Relaxed crystal structures

W2Se3S (P21/m), relaxed in r2SCAN+rVV10:
{"group": "P2_1/m", "cell": {"a": 5.654, "b": 3.266, "c": 13.047, "beta": 89.6}, "sites": [["W", "2e", 0.0825, 0.75, 0.254], ["W", "2e", 0.5758, 0.25, 0.2537], ["S", "2e", 0.4112, 0.75, 0.3702], ["Se", "2e", 0.4149, 0.75, 0.1235], ["Se", "2e", 0.9096, 0.25, 0.3824], ["Se", "2e", 0.9143, 0.25, 0.1262]]}

W2MoSe6 (Cmcm), relaxed in r2SCAN+rVV10:
{"group": "Cmcm", "cell": {"a": 9.909, "b": 5.721, "c": 13.124}, "sites": [["Mo", "4c", 0, 0.3333, 0.25], ["W", "8g", 0.3333, 0.3334, 0.25], ["Se", "8f", 0, 0.6671, 0.1234], ["Se", "16h", 0.3331, 0.6665, 0.1234]]}

WSe3Cl (P-1), relaxed in r2SCAN+rVV10:
{"group": "P-1", "cell": {"a": 6.475, "b": 6.46, "c": 7.712, "alpha": 64.25, "beta": 93.01, "gamma": 58.73}, "sites": [["W", "2i", 0.1341, 0.1226, -0.0004], ["Se", "2i", 0.3672, 0.5854, 0.1528], ["Se", "2i", 0.1328, 0.7615, 0.3304], ["Se", "2i", 0.5759, -0.0564, 0.2196], ["Cl", "2i", 0.0047, 0.6412, 0.7883]]}

WOSe2 (P4/mbm), relaxed in r2SCAN+rVV10:
{"group": "P4/mbm", "cell": {"a": 6.464, "c": 3.766}, "sites": [["W", "2a", 0, 0, 0], ["O", "2b", 0, 0, 0.5], ["Se", "4g", 0.1393, 0.6393, 0]]}

WOSe2 (P4/nbm), relaxed in r2SCAN+rVV10:
{"group": "P4/nbm", "origin": 1, "cell": {"a": 6.182, "c": 11.597}, "sites": [["W", "4g", 0, 0, 0.2248], ["O", "4g", 0, 0, 0.3689], ["Se", "8m", 0.1489, 0.6489, 0.1553]]}

WOSe2 (Cmme), relaxed in r2SCAN+rVV10:
{"group": "Cmme", "cell": {"a": 13.124, "b": 7.25, "c": 7.615}, "sites": [["W", "8n", 0.1105, 0.25, 0.2783], ["O", "8n", 0.1435, 0.25, 0.4921], ["Se", "8m", 0, 0.5119, 0.2359], ["Se", "8l", 0.25, 0, 0.1523]]}

WOSe3 (P2/c), relaxed in r2SCAN+rVV10:
{"group": "P2/c", "cell": {"a": 7.149, "b": 3.794, "c": 16.748, "beta": 96.86}, "sites": [["W", "4g", 0.8028, -0.0294, -0.0013], ["O", "4g", 0.7863, 0.4874, -0.0041], ["Se", "4g", 0.0261, 0.9966, 0.1216], ["Se", "4g", 0.5307, 0.9485, 0.0895], ["Se", "4g", 0.6251, 0.2664, 0.2145]]}

WOSe3 (C2/c), relaxed in r2SCAN+rVV10:
{"group": "C2/c", "cell": {"a": 6.644, "b": 10.996, "c": 14.938, "beta": 113.34}, "sites": [["W", "8f", 0.8275, 0.0301, 0.0302], ["O", "8f", 0.9219, 0.1202, 0.1302], ["Se", "8f", 0.0591, 0.8499, 0.0811], ["Se", "8f", 0.5635, 0.8952, 0.0881], ["Se", "8f", 0.6241, 0.0502, 0.217]]}

W2O3Se5 (Cc), relaxed in r2SCAN+rVV10:
{"group": "Cc", "cell": {"a": 6.424, "b": 10.982, "c": 15.046, "beta": 112.81}, "sites": [["W", "4a", 0.835, 0.0247, 0.0302], ["W", "4a", 0.165, 0.9622, 0.9728], ["O", "4a", 0.9413, 0.1205, 0.1255], ["O", "4a", 0.0806, 0.8687, 0.8753], ["O", "4a", 0.9524, 0.0957, 0.9393], ["Se", "4a", 0.062, 0.8415, 0.0867], ["Se", "4a", 0.5663, 0.8967, 0.0922], ["Se", "4a", 0.4326, 0.1037, 0.9122], ["Se", "4a", 0.6488, 0.0438, 0.2252], ["Se", "4a", 0.3882, 0.9466, 0.7894]]}

W2O2Se5 (C2/c), relaxed in r2SCAN+rVV10:
{"group": "C2/c", "cell": {"a": 6.81, "b": 10.539, "c": 11.718, "beta": 107.14}, "sites": [["W", "8f", 0.8127, 0.0298, 0.0286], ["O", "8f", 0.862, 0.125, 0.1485], ["Se", "8f", 0.0301, 0.8433, 0.0983], ["Se", "8f", 0.547, 0.8909, 0.1098], ["Se", "4e", 0.5, 0.0459, 0.25]]}
